Relaxed structures from a DFT study of the intrinsic stacking fault on (111) in a random zinc-blende ZnSe0.5S0.5 alloy

They can include metastable forms and reference structures, such as a clean host or a free molecule. Learned potentials proposed many of the starting structures, and made any amorphous part.

The alloy (36 S, 36 Se and 72 Zn atoms), relaxed in r2SCAN:
144
Lattice="11.7238 -6.7687 0 0 13.5375 0 0 -2.2562 19.165" pbc="T T T"
Zn 9.771 -5.632 0.32
Zn 7.869 -2.26 0.319
Zn 11.709 -2.374 0.355
Zn 4.014 -2.301 0.446
Zn 1.873 1.134 0.358
Zn 5.924 1.085 0.432
Zn 9.699 1.107 0.381
Zn 3.805 4.447 0.444
Zn 7.784 4.629 0.415
Zn 11.718 4.601 0.445
Zn 1.95 7.907 0.415
Zn 5.955 7.948 0.44
Se 9.746 -5.663 2.765
S 3.928 -2.269 2.79
Se 7.797 -2.248 2.771
Se 1.959 1.107 2.794
S 5.861 1.144 2.765
Se 9.755 1.162 2.82
Se 0.018 4.48 2.808
S 3.921 4.506 2.787
S 7.788 4.545 2.755
Se 1.992 7.913 2.845
S 5.866 7.903 2.795
S 0.004 11.282 2.792
Zn 5.792 -1.065 3.537
Zn 3.975 2.285 3.532
Zn 7.731 2.327 3.519
Zn 9.765 5.564 3.529
Zn 5.856 5.654 3.489
Zn 7.756 -4.543 3.63
Zn 1.968 -1.213 3.552
Zn 2.024 5.599 3.638
Zn 0.016 9.097 3.646
Zn 3.993 9.071 3.615
Zn 11.706 -4.556 3.701
Zn 9.773 -1.129 3.674
Se 5.842 5.659 5.94
S 7.817 -4.483 5.973
S 11.682 -4.497 6.031
Se 1.948 -1.152 6.01
Se 5.858 -1.153 5.972
S 9.812 -1.165 6.013
Se 3.9 2.264 5.98
Se 7.84 2.266 5.958
S 1.919 5.649 5.976
Se 9.795 5.664 5.967
S 0.05 8.995 5.996
S 3.889 9.022 5.964
Zn 5.839 -3.479 6.733
Zn 7.891 -0.046 6.726
Zn 11.72 -0.003 6.75
Zn 1.881 3.425 6.714
Zn 9.876 3.357 6.748
Zn 3.831 6.802 6.698
Zn 7.808 6.853 6.743
Zn 9.748 -3.392 6.787
Zn 1.963 10.087 6.83
Zn 3.912 -0.005 6.894
Zn 0.013 0.079 6.864
Zn 5.873 3.39 6.868
S 9.782 -3.412 9.143
Se 1.932 3.348 9.147
S 0.002 6.773 9.11
Se 3.881 6.784 9.14
Se 5.823 -3.381 9.172
S 0.019 0.015 9.219
S 3.885 -0.003 9.239
Se 7.812 0.004 9.162
S 5.867 3.341 9.2
Se 9.827 3.396 9.176
Se 7.846 6.792 9.183
S 1.939 10.181 9.184
Zn 7.876 -2.304 9.923
Zn 11.665 -2.211 9.878
Zn 3.951 4.475 9.909
Zn 7.779 4.473 9.947
Zn 1.875 7.946 9.92
Zn 9.853 -5.61 10.032
Zn 3.834 -2.225 10.016
Zn 1.947 1.06 10.023
Zn 5.799 1.126 10.025
Zn 9.838 1.095 9.951
Zn 0.065 11.343 10.022
Zn 5.857 7.893 10.056
Se 11.71 -2.289 12.321
Se 3.931 4.486 12.345
S 9.796 -5.671 12.393
Se 7.783 -2.274 12.36
S 3.871 -2.231 12.375
S 1.946 1.057 12.379
S 5.813 1.085 12.383
Se 9.749 1.16 12.395
Se 7.838 4.541 12.389
S 5.893 7.907 12.395
Se 1.97 7.958 12.36
S 0.03 11.343 12.388
Zn 5.764 -3.41 13.12
Zn 1.958 3.278 13.109
Zn 3.982 6.797 13.143
Zn 9.75 -3.466 13.16
Zn 0.002 0.007 13.21
Zn 3.885 -0.016 13.181
Zn 7.738 0.019 13.217
Zn 5.889 3.292 13.156
Zn 9.863 3.463 13.225
Zn 0.01 6.759 13.177
Zn 7.828 6.849 13.223
Zn 1.94 10.261 13.202
S 3.877 -0.025 15.542
Se 5.846 -3.382 15.571
Se 9.74 -3.415 15.593
S 0 -0.04 15.577
S 7.784 0.018 15.57
Se 11.702 0.048 15.597
Se 1.961 3.314 15.554
Se 5.916 3.351 15.586
S 9.79 3.439 15.58
Se 3.942 6.798 15.584
S 7.856 6.767 15.589
S 1.915 10.222 15.553
Zn 3.838 -2.232 16.326
Zn 5.818 1.032 16.341
Zn 9.67 1.214 16.314
Zn 1.967 8.022 16.343
Zn 9.8 -5.725 16.387
Zn 7.798 -2.169 16.409
Zn 1.943 1.02 16.389
Zn 0.007 4.508 16.364
Zn 3.92 4.494 16.38
Zn 11.716 4.512 16.38
Zn 7.888 4.557 16.389
Zn 5.962 7.867 16.446
S 9.771 -5.676 18.727
S 1.923 1.08 18.741
S 11.694 4.532 18.735
S 7.832 4.565 18.75
Se 3.903 -2.264 18.767
S 7.81 -2.276 18.756
Se 11.706 -2.302 18.786
Se 5.84 1.118 18.78
Se 9.739 1.174 18.761
Se 3.949 4.503 18.812
Se 1.971 7.947 18.781
S 5.931 7.891 18.79

The alloy (36 S, 36 Se and 72 Zn atoms), relaxed in r2SCAN:
144
Lattice="11.7238 -6.7687 0 0 13.5375 0 1.954 1.1281 19.1654" pbc="T T T"
Zn 11.708 -2.367 0.346
Zn 7.863 -2.263 0.312
Zn 9.776 7.903 0.319
Zn 1.867 1.134 0.351
Zn 5.92 1.094 0.422
Zn 9.702 1.106 0.386
Zn 3.81 4.443 0.437
Zn 7.785 4.619 0.425
Zn 1.951 7.907 0.42
Zn 5.958 7.951 0.446
Zn 4.014 11.23 0.448
Zn 11.722 4.6 0.456
Se 7.794 -2.251 2.767
Se 11.74 -2.288 2.801
Se 1.957 1.106 2.789
S 5.858 1.146 2.758
Se 9.754 1.161 2.824
S 3.923 4.504 2.782
S 7.787 4.54 2.762
S 11.728 4.511 2.8
Se 1.992 7.911 2.849
S 5.867 7.904 2.8
Se 9.748 7.873 2.765
S 3.927 11.265 2.792
Zn 5.791 -1.063 3.531
Zn 3.972 2.284 3.528
Zn 7.727 2.322 3.523
Zn 9.764 5.565 3.532
Zn 5.855 5.653 3.489
Zn 2.025 5.595 3.633
Zn 7.759 8.994 3.632
Zn 3.993 9.069 3.62
Zn 1.969 12.325 3.553
Zn 11.707 -4.554 3.698
Zn 9.769 -1.131 3.67
Zn 11.74 2.325 3.651
Se 5.845 5.662 5.94
S 11.685 -4.493 6.028
S 9.809 -1.162 6.01
Se 5.857 -1.148 5.967
S 11.774 2.223 6
Se 3.896 2.268 5.978
Se 7.836 2.266 5.962
S 1.92 5.647 5.972
Se 9.798 5.669 5.969
S 3.891 9.021 5.969
S 7.823 9.055 5.975
Se 1.95 12.387 6.011
Zn 7.889 -0.047 6.733
Zn 11.721 -0.01 6.748
Zn 1.88 3.429 6.721
Zn 9.874 3.36 6.74
Zn 3.831 6.798 6.699
Zn 5.843 10.064 6.724
Zn 9.753 -3.387 6.784
Zn 7.811 6.854 6.752
Zn 1.963 10.087 6.83
Zn 3.911 0.001 6.894
Zn 5.869 3.394 6.866
Zn 11.741 6.853 6.864
S 9.792 -3.403 9.139
S 11.727 -0.013 9.108
Se 3.878 6.768 9.14
S 3.881 0.01 9.238
Se 7.807 0 9.171
S 5.857 3.345 9.198
Se 1.929 3.353 9.157
Se 9.821 3.397 9.167
Se 7.849 6.789 9.194
S 11.749 6.793 9.218
S 1.938 10.18 9.183
Se 5.83 10.163 9.16
Zn 7.888 -2.314 9.931
Zn 11.667 -2.22 9.919
Zn 9.846 1.094 9.93
Zn 3.945 4.463 9.94
Zn 1.872 7.937 9.907
Zn 1.947 1.074 10.043
Zn 5.795 1.137 10.027
Zn 7.769 4.459 9.951
Zn 11.781 4.581 10.006
Zn 5.846 7.898 10.033
Zn 9.861 7.946 10.024
Zn 3.84 11.322 9.992
Se 1.961 7.942 12.343
S 3.886 11.326 12.347
Se 7.812 -2.297 12.37
Se 11.716 -2.307 12.374
S 1.947 1.084 12.403
S 5.812 1.105 12.385
Se 9.772 1.156 12.367
Se 3.917 4.463 12.383
Se 7.816 4.513 12.393
S 11.737 4.591 12.368
S 5.866 7.917 12.367
S 9.804 7.902 12.38
Zn 7.75 0.02 13.14
Zn 3.973 6.786 13.131
Zn 7.828 6.858 13.105
Zn 5.765 10.137 13.108
Zn 1.944 10.267 13.106
Zn 3.888 -0.004 13.175
Zn 11.73 -0.017 13.195
Zn 1.955 3.282 13.237
Zn 5.871 3.29 13.245
Zn 9.863 3.448 13.211
Zn 11.72 6.794 13.195
Zn 9.761 -3.465 13.273
S 3.87 0.049 15.534
Se 1.926 10.222 15.545
S 9.804 -3.418 15.621
Se 7.814 0.008 15.586
Se 11.703 -0.03 15.618
S 1.956 3.32 15.597
S 5.843 3.341 15.586
S 9.772 3.41 15.566
Se 3.923 6.713 15.57
Se 7.862 6.766 15.551
S 11.721 6.814 15.559
Se 5.867 10.18 15.56
Zn 5.788 1.127 16.339
Zn 7.795 4.436 16.304
Zn 11.639 4.604 16.331
Zn 3.906 11.399 16.349
Zn 11.754 -2.354 16.386
Zn 7.899 -2.296 16.425
Zn 1.939 1.099 16.367
Zn 9.765 1.227 16.42
Zn 3.899 4.403 16.384
Zn 1.967 7.921 16.354
Zn 5.877 7.893 16.396
Zn 9.833 7.919 16.419
S 11.724 -2.293 18.728
S 1.923 1.137 18.727
S 3.876 4.467 18.739
S 7.879 -2.266 18.777
Se 5.854 1.113 18.776
S 9.765 1.111 18.764
Se 7.801 4.509 18.756
Se 11.7 4.558 18.771
Se 1.939 7.861 18.779
Se 5.908 7.891 18.823
S 9.788 7.941 18.769
Se 3.922 11.329 18.783

The alloy (36 S, 36 Se and 72 Zn atoms), relaxed in r2SCAN:
144
Lattice="11.7238 -6.7687 0 0 13.5375 0 -1.954 1.1281 19.165" pbc="T T T"
Zn 9.776 -5.628 0.314
Zn 7.867 -2.267 0.324
Zn -0.021 4.399 0.342
Zn 1.873 1.128 0.355
Zn 5.916 1.09 0.428
Zn 9.7 1.111 0.386
Zn 3.81 4.447 0.44
Zn 7.787 4.621 0.414
Zn 1.946 7.904 0.415
Zn 5.957 7.951 0.448
Zn 4.013 -2.304 0.452
Zn -0.009 11.365 0.453
Se 7.797 -2.252 2.775
Se 1.959 1.105 2.792
S 5.858 1.144 2.763
Se 9.755 1.162 2.824
Se 0.018 4.482 2.799
S 3.924 4.504 2.784
S 7.789 4.54 2.754
Se 1.991 7.911 2.846
S 5.869 7.903 2.8
Se 9.75 7.876 2.761
S 0.003 11.279 2.798
S 3.927 11.265 2.795
Zn 5.791 -1.065 3.535
Zn 3.973 2.284 3.531
Zn 7.729 2.324 3.523
Zn 9.763 5.566 3.529
Zn 5.858 5.652 3.487
Zn 2.027 5.597 3.634
Zn 7.761 8.992 3.634
Zn 3.994 9.067 3.618
Zn 1.968 12.324 3.554
Zn 9.773 -1.131 3.672
Zn -0.016 2.217 3.697
Zn 0.016 9.095 3.651
Se 5.844 5.663 5.938
S 7.822 -4.483 5.975
Se 5.854 -1.151 5.971
S 9.81 -1.164 6.011
S -0.042 2.28 6.028
Se 3.894 2.266 5.98
Se 7.834 2.263 5.962
S 1.924 5.65 5.972
Se 9.792 5.669 5.968
S 0.047 8.994 6
S 3.891 9.019 5.967
Se 1.944 12.387 6.011
Zn 7.888 -0.052 6.731
Zn 1.88 3.431 6.719
Zn 9.87 3.361 6.745
Zn -0.001 6.76 6.744
Zn 3.834 6.799 6.707
Zn 5.843 10.06 6.726
Zn 9.749 -3.387 6.791
Zn 7.808 6.856 6.753
Zn 1.965 10.086 6.824
Zn 3.907 -0.003 6.895
Zn 0.01 0.088 6.86
Zn 5.868 3.395 6.861
S 9.784 -3.407 9.149
S 0.009 6.756 9.102
S 0.017 0.031 9.214
S 3.881 0.001 9.239
Se 7.809 -0.011 9.168
Se 1.932 3.357 9.154
S 5.857 3.352 9.191
Se 9.817 3.4 9.172
Se 3.89 6.774 9.152
Se 7.843 6.798 9.195
S 1.947 10.176 9.175
Se 5.834 10.155 9.164
Zn 9.847 1.087 9.918
Zn -0.061 4.548 9.906
Zn 3.946 4.467 9.945
Zn 1.876 7.937 9.905
Zn 9.85 -5.597 10.039
Zn 7.878 -2.32 9.955
Zn 1.945 1.074 10.029
Zn 5.8 1.143 10.002
Zn 7.762 4.476 9.951
Zn 3.851 11.308 9.998
Zn 0.071 11.352 9.983
Zn 5.853 7.905 10.072
Se 1.964 7.945 12.342
S 0.047 11.363 12.34
S 9.784 -5.647 12.4
Se 7.791 -2.305 12.4
S 3.909 -2.237 12.354
S 1.948 1.082 12.385
S 5.82 1.12 12.354
Se 9.773 1.142 12.352
Se -0.021 4.457 12.358
Se 3.92 4.47 12.388
Se 7.803 4.544 12.393
S 5.878 7.93 12.413
Zn 3.905 -0.015 13.108
Zn 7.737 0.026 13.129
Zn 9.873 3.463 13.105
Zn 3.974 6.796 13.139
Zn 1.961 10.265 13.122
Zn -0.005 0.021 13.176
Zn 1.945 3.283 13.208
Zn 5.877 3.288 13.246
Zn 0.015 6.745 13.184
Zn 7.818 6.863 13.208
Zn 5.765 10.132 13.224
Zn 9.758 -3.468 13.273
S -0.039 0.054 15.535
Se 9.765 3.45 15.546
S 9.767 -3.443 15.62
Se 3.914 0.002 15.562
Se 7.781 -0.017 15.572
S 1.925 3.34 15.562
S 5.851 3.379 15.588
Se 0.013 6.705 15.607
Se 3.96 6.748 15.576
S 7.817 6.826 15.569
S 5.876 10.132 15.59
Se 1.979 10.197 15.569
Zn 1.888 1.128 16.319
Zn 9.767 1.149 16.349
Zn 3.875 4.415 16.314
Zn 7.733 4.597 16.3
Zn 3.999 -2.284 16.444
Zn 7.825 -2.338 16.361
Zn 5.854 1.204 16.443
Zn -0.006 4.393 16.401
Zn 1.977 7.899 16.389
Zn 5.924 7.935 16.413
Zn 9.758 7.871 16.38
Zn 0.01 11.405 16.355
S 7.811 -2.289 18.711
S 9.74 7.906 18.735
S 3.973 -2.262 18.789
Se 1.949 1.111 18.762
S 5.855 1.105 18.778
Se 9.745 1.09 18.775
S -0.031 4.463 18.751
Se 3.889 4.504 18.763
Se 7.79 4.557 18.751
Se 1.999 7.894 18.819
S 5.879 7.947 18.764
Se 0.015 11.33 18.788

The alloy (36 S, 36 Se and 72 Zn atoms), relaxed in r2SCAN:
144
Lattice="11.7238 -6.7687 0 0 13.5375 0 1.954 1.1281 19.165" pbc="T T T"
Zn 7.838 -2.277 0.308
Zn 9.766 7.893 0.314
Zn 11.704 -2.375 0.356
Zn 1.879 1.135 0.353
Zn 5.93 1.103 0.437
Zn 9.699 1.104 0.369
Zn 3.832 4.451 0.429
Zn 7.803 4.63 0.434
Zn 1.941 7.899 0.413
Zn 3.994 11.232 0.442
Zn 11.725 4.61 0.472
Zn 5.948 7.942 0.453
Se 7.786 -2.255 2.765
Se 11.74 -2.288 2.808
Se 1.962 1.107 2.792
S 5.862 1.15 2.768
Se 9.754 1.158 2.811
S 3.93 4.507 2.777
S 7.797 4.544 2.768
S 11.731 4.515 2.811
Se 1.991 7.907 2.842
S 5.867 7.9 2.801
Se 9.745 7.869 2.762
S 3.921 11.267 2.787
Zn 5.787 -1.064 3.531
Zn 3.974 2.289 3.529
Zn 7.735 2.324 3.525
Zn 9.769 5.567 3.546
Zn 5.861 5.651 3.493
Zn 11.739 2.322 3.644
Zn 2.029 5.593 3.633
Zn 7.758 8.992 3.633
Zn 3.991 9.069 3.612
Zn 1.971 12.329 3.562
Zn 11.706 -4.557 3.695
Zn 9.763 -1.133 3.665
Se 5.846 5.663 5.944
S 11.683 -4.495 6.026
Se 5.851 -1.151 5.968
S 9.804 -1.166 6.006
S 11.771 2.221 5.993
Se 3.898 2.27 5.978
Se 7.84 2.263 5.964
S 1.922 5.648 5.972
Se 9.798 5.667 5.982
S 3.888 9.02 5.961
S 7.818 9.053 5.975
Se 1.949 12.39 6.017
Zn 7.884 -0.051 6.732
Zn 11.717 -0.012 6.74
Zn 1.879 3.428 6.718
Zn 9.877 3.356 6.75
Zn 3.832 6.801 6.702
Zn 5.838 10.06 6.726
Zn 9.749 -3.391 6.781
Zn 7.81 6.855 6.757
Zn 1.961 10.085 6.819
Zn 3.91 0.004 6.897
Zn 5.873 3.393 6.864
Zn 11.74 6.856 6.873
S 9.787 -3.412 9.137
S 11.722 -0.01 9.101
Se 3.888 6.782 9.146
S 3.883 0.014 9.242
Se 7.799 -0.006 9.17
Se 1.931 3.356 9.153
S 5.866 3.352 9.195
Se 9.83 3.391 9.177
Se 7.853 6.792 9.198
S 11.753 6.797 9.228
S 1.939 10.177 9.17
Se 5.823 10.159 9.163
Zn 7.881 -2.321 9.923
Zn 11.661 -2.218 9.892
Zn 9.833 1.081 9.93
Zn 3.949 4.474 9.918
Zn 7.781 4.465 9.946
Zn 1.869 7.938 9.895
Zn 1.953 1.08 10.046
Zn 5.795 1.148 10.022
Zn 11.795 4.58 10
Zn 9.86 7.937 10.035
Zn 3.832 11.321 9.982
Zn 5.862 7.901 10.054
Se 11.7 -2.312 12.336
Se 1.953 7.947 12.326
S 3.866 11.318 12.331
Se 7.789 -2.306 12.356
S 1.954 1.099 12.404
S 5.811 1.126 12.376
Se 9.753 1.138 12.365
Se 3.926 4.471 12.351
Se 7.841 4.52 12.382
S 11.763 4.585 12.357
S 5.89 7.926 12.388
S 9.802 7.894 12.393
Zn 5.787 -1.109 13.079
Zn 11.708 2.378 13.136
Zn 1.943 5.64 13.127
Zn 5.858 5.718 13.144
Zn 3.981 9.098 13.083
Zn 11.74 -4.602 13.224
Zn 9.754 -1.145 13.201
Zn 3.883 2.179 13.222
Zn 7.725 2.216 13.209
Zn 9.854 5.683 13.173
Zn 7.85 8.942 13.213
Zn 1.964 12.419 13.174
Se 5.857 -1.117 15.53
S 9.794 5.686 15.534
Se 3.933 9.058 15.528
S 1.934 12.467 15.529
S 11.727 -4.574 15.586
Se 9.75 -1.153 15.632
S 3.888 2.223 15.579
S 7.798 2.266 15.56
Se 11.68 2.318 15.573
Se 1.952 5.584 15.566
Se 5.884 5.626 15.576
S 7.867 8.991 15.572
Zn 5.863 1.192 16.332
Zn 7.919 4.491 16.299
Zn 11.73 4.641 16.328
Zn 1.947 7.896 16.336
Zn 3.821 11.357 16.338
Zn 7.78 -2.358 16.422
Zn 11.72 -2.371 16.404
Zn 1.955 1.122 16.371
Zn 9.684 1.168 16.421
Zn 3.925 4.422 16.41
Zn 5.94 7.931 16.367
Zn 9.778 7.883 16.381
S 11.714 -2.299 18.745
S 1.929 1.146 18.733
S 9.775 7.94 18.745
S 7.846 -2.281 18.778
Se 5.873 1.124 18.773
S 9.753 1.098 18.767
S 3.886 4.472 18.76
Se 7.833 4.517 18.757
Se 11.717 4.567 18.772
Se 1.93 7.846 18.767
Se 5.905 7.897 18.803
Se 3.902 11.322 18.778

The alloy (36 S, 36 Se and 72 Zn atoms), relaxed in r2SCAN:
144
Lattice="11.7238 -6.7687 0 0 13.5375 0 -1.954 1.1281 19.1649" pbc="T T T"
Zn 9.778 -5.632 0.328
Zn 7.84 -2.261 0.311
Zn 1.884 1.126 0.349
Zn -0.032 4.398 0.344
Zn 5.931 1.087 0.432
Zn 9.703 1.101 0.393
Zn 3.816 4.447 0.446
Zn 7.816 4.614 0.411
Zn 1.937 7.905 0.399
Zn 5.937 7.959 0.439
Zn 3.994 -2.289 0.469
Zn 0.009 11.369 0.461
Se 7.787 -2.251 2.767
Se 1.964 1.105 2.788
S 5.862 1.143 2.765
Se 9.752 1.156 2.826
Se 0.015 4.483 2.8
S 3.927 4.508 2.788
S 7.801 4.538 2.754
Se 1.987 7.91 2.832
S 5.863 7.905 2.793
Se 9.751 7.874 2.772
S 0.008 11.282 2.803
S 3.919 11.271 2.805
Zn 5.789 -1.064 3.541
Zn 3.976 2.286 3.529
Zn 7.731 2.324 3.526
Zn 9.769 5.565 3.539
Zn 5.866 5.653 3.481
Zn 2.024 5.598 3.632
Zn 7.755 8.993 3.629
Zn 0.016 9.093 3.645
Zn 3.987 9.066 3.612
Zn 1.965 12.331 3.566
Zn 9.765 -1.136 3.672
Zn -0.011 2.217 3.696
Se 5.849 5.662 5.935
S 7.818 -4.485 5.972
Se 5.854 -1.151 5.975
S 9.807 -1.166 6.011
S -0.038 2.277 6.028
Se 3.901 2.268 5.978
Se 7.84 2.263 5.965
S 1.922 5.649 5.971
Se 9.799 5.667 5.977
S 0.05 8.991 5.994
S 3.888 9.019 5.96
Se 1.947 12.391 6.02
Zn 7.888 -0.051 6.735
Zn 1.884 3.428 6.717
Zn 9.877 3.357 6.748
Zn -0.004 6.76 6.743
Zn 3.836 6.798 6.698
Zn 5.838 10.058 6.725
Zn 9.748 -3.393 6.783
Zn 7.811 6.854 6.754
Zn 1.963 10.086 6.821
Zn 3.91 0.003 6.9
Zn 0.015 0.089 6.872
Zn 5.874 3.395 6.863
S 9.781 -3.412 9.139
S -0.001 6.763 9.103
Se 3.888 6.78 9.141
S 0.025 0.03 9.228
S 3.88 0.011 9.245
Se 7.802 -0.009 9.172
Se 1.934 3.353 9.152
S 5.863 3.351 9.195
Se 9.828 3.393 9.176
Se 7.848 6.792 9.197
S 1.94 10.178 9.172
Se 5.821 10.158 9.162
Zn 7.874 -2.323 9.932
Zn 9.833 1.085 9.934
Zn -0.062 4.55 9.879
Zn 3.949 4.475 9.922
Zn 7.778 4.465 9.944
Zn 1.874 7.939 9.894
Zn 9.854 -5.6 10.035
Zn 1.949 1.077 10.049
Zn 5.796 1.143 10.015
Zn 3.834 11.319 9.988
Zn 0.071 11.351 9.996
Zn 5.858 7.902 10.056
S 3.873 -2.224 12.338
Se -0.018 4.454 12.319
Se 1.966 7.95 12.326
S 9.796 -5.644 12.393
Se 7.777 -2.31 12.367
S 1.954 1.092 12.407
S 5.815 1.117 12.368
Se 9.752 1.143 12.369
Se 3.928 4.477 12.356
Se 7.839 4.522 12.381
S 5.886 7.931 12.39
S 0.044 11.355 12.351
Zn 5.778 -1.105 13.109
Zn 1.937 5.646 13.124
Zn 5.862 5.729 13.148
Zn -0.004 9.147 13.124
Zn 3.986 9.101 13.112
Zn 9.757 -1.154 13.174
Zn 1.972 -1.13 13.18
Zn 0.013 2.169 13.213
Zn 3.893 2.175 13.202
Zn 7.712 2.219 13.209
Zn 9.856 5.68 13.165
Zn 7.843 8.935 13.229
S 1.954 -1.096 15.534
S 9.803 5.677 15.526
Se 9.756 -1.173 15.598
Se 5.833 -1.107 15.569
S -0.001 2.198 15.573
S 3.906 2.219 15.553
S 7.77 2.272 15.559
Se 1.936 5.595 15.562
Se 5.892 5.652 15.58
S 7.853 8.974 15.59
Se -0.026 9.084 15.557
Se 3.936 9.065 15.565
Zn 1.965 1.12 16.297
Zn 9.682 1.161 16.321
Zn 3.922 4.424 16.34
Zn 7.921 4.499 16.295
Zn 0.012 11.402 16.322
Zn 7.781 -2.355 16.385
Zn 3.819 -2.193 16.436
Zn 5.851 1.201 16.401
Zn -0.004 4.395 16.419
Zn 1.951 7.894 16.369
Zn 5.924 7.937 16.446
Zn 9.785 7.872 16.372
S 9.744 -5.627 18.733
S 7.791 -2.294 18.732
Se 1.966 1.118 18.749
S 3.932 -2.247 18.785
S 5.859 1.108 18.751
Se 9.737 1.084 18.756
S -0.031 4.466 18.767
Se 3.906 4.507 18.785
Se 7.829 4.541 18.752
Se 1.99 7.887 18.806
S 5.875 7.95 18.789
Se 0.018 11.332 18.767

The alloy (36 S, 36 Se and 72 Zn atoms), relaxed in r2SCAN:
144
Lattice="11.7238 -6.7687 0 0 13.5375 0 0 -2.2562 19.1648" pbc="T T T"
Zn 9.769 -5.616 0.314
Zn 7.861 -2.275 0.341
Zn 11.704 -2.377 0.363
Zn 5.926 1.096 0.412
Zn 9.695 1.081 0.365
Zn 1.878 1.165 0.36
Zn 7.799 4.631 0.442
Zn 1.945 7.878 0.407
Zn 5.954 7.94 0.417
Zn 0.002 11.377 0.446
Zn 4.002 -2.3 0.455
Zn 3.811 4.454 0.457
Se 9.745 -5.659 2.763
S 3.924 -2.269 2.797
Se 7.793 -2.256 2.786
Se 1.962 1.116 2.796
S 5.865 1.148 2.752
Se 9.755 1.151 2.808
Se 0.017 4.477 2.812
S 3.924 4.506 2.795
S 7.795 4.544 2.774
Se 1.99 7.901 2.837
S 5.865 7.9 2.778
S 0.008 11.283 2.795
Zn 5.789 -1.059 3.533
Zn 3.982 2.284 3.534
Zn 7.737 2.32 3.52
Zn 9.772 5.57 3.536
Zn 5.859 5.657 3.49
Zn 7.751 -4.553 3.634
Zn 1.968 -1.206 3.554
Zn 2.024 5.594 3.644
Zn 0.016 9.092 3.634
Zn 3.992 9.064 3.605
Zn 11.705 -4.557 3.704
Zn 9.77 -1.132 3.678
Se 5.847 5.666 5.941
S 7.815 -4.485 5.976
S 11.684 -4.493 6.034
S 9.807 -1.165 6.015
Se 1.948 -1.144 6.012
Se 5.853 -1.149 5.969
Se 3.902 2.269 5.982
Se 7.842 2.263 5.96
S 1.921 5.649 5.98
Se 9.8 5.67 5.974
S 0.049 8.992 5.986
S 3.888 9.02 5.955
Zn 5.835 -3.476 6.724
Zn 7.886 -0.049 6.735
Zn 11.718 -0.006 6.744
Zn 1.883 3.428 6.722
Zn 9.878 3.359 6.744
Zn 3.834 6.803 6.703
Zn 9.747 -3.393 6.785
Zn 7.812 6.854 6.755
Zn 1.962 10.089 6.814
Zn 3.911 0.002 6.897
Zn 0.016 0.087 6.874
Zn 5.877 3.396 6.862
S 9.784 -3.418 9.141
S 11.721 -0.007 9.104
Se 3.887 6.781 9.145
Se 5.817 -3.381 9.162
S 0.025 0.027 9.229
S 3.884 0.009 9.242
Se 7.801 -0.009 9.172
Se 1.936 3.353 9.157
S 5.868 3.351 9.194
Se 9.83 3.393 9.173
Se 7.851 6.79 9.197
S 1.937 10.18 9.166
Zn 7.876 -2.327 9.921
Zn 11.662 -2.22 9.884
Zn 9.832 1.086 9.932
Zn 3.954 4.475 9.922
Zn 7.783 4.465 9.946
Zn 1.87 7.942 9.89
Zn 9.855 -5.606 10.043
Zn 3.828 -2.219 9.991
Zn 1.953 1.073 10.042
Zn 5.797 1.146 10.017
Zn 0.07 11.35 10.001
Zn 5.861 7.9 10.054
Se 11.703 -2.312 12.325
S 3.861 -2.222 12.342
Se 1.958 7.957 12.32
S 9.793 -5.655 12.403
Se 7.78 -2.315 12.353
S 1.956 1.086 12.398
S 5.815 1.126 12.37
Se 9.751 1.151 12.367
Se 3.936 4.477 12.357
Se 7.844 4.526 12.383
S 5.89 7.925 12.389
S 0.038 11.358 12.36
Zn 5.783 -1.106 13.081
Zn 11.716 2.385 13.133
Zn 1.945 5.651 13.109
Zn 3.988 9.094 13.095
Zn 7.843 -4.601 13.229
Zn 1.958 -1.125 13.198
Zn 9.747 -1.144 13.169
Zn 0.017 2.159 13.198
Zn 3.881 2.174 13.201
Zn 7.717 2.23 13.213
Zn 5.87 5.725 13.159
Zn 9.854 5.671 13.202
Se 5.848 -1.107 15.532
Se 1.953 5.604 15.545
Se 3.948 9.045 15.543
S 7.854 -4.556 15.592
Se 9.738 -1.151 15.593
S 1.923 -1.086 15.559
S 0.006 2.181 15.553
S 3.88 2.215 15.554
S 7.778 2.289 15.565
Se 11.697 2.324 15.567
Se 5.904 5.642 15.595
S 9.797 5.658 15.57
Zn 11.716 -2.375 16.32
Zn 3.826 -2.195 16.344
Zn 5.848 1.203 16.337
Zn 9.682 1.176 16.346
Zn 3.926 4.419 16.342
Zn 9.787 -5.661 16.354
Zn 7.777 -2.35 16.403
Zn 1.956 1.124 16.365
Zn 7.909 4.493 16.382
Zn 1.952 7.902 16.357
Zn 0.005 11.385 16.403
Zn 5.934 7.929 16.451
S 9.765 -5.661 18.709
S 1.928 1.109 18.729
S 7.845 4.553 18.747
Se 3.898 -2.259 18.782
S 7.797 -2.309 18.755
Se 11.7 -2.324 18.755
Se 5.854 1.147 18.781
Se 9.748 1.164 18.788
Se 3.952 4.491 18.786
S 11.702 4.554 18.755
Se 1.967 7.923 18.794
S 5.917 7.898 18.797
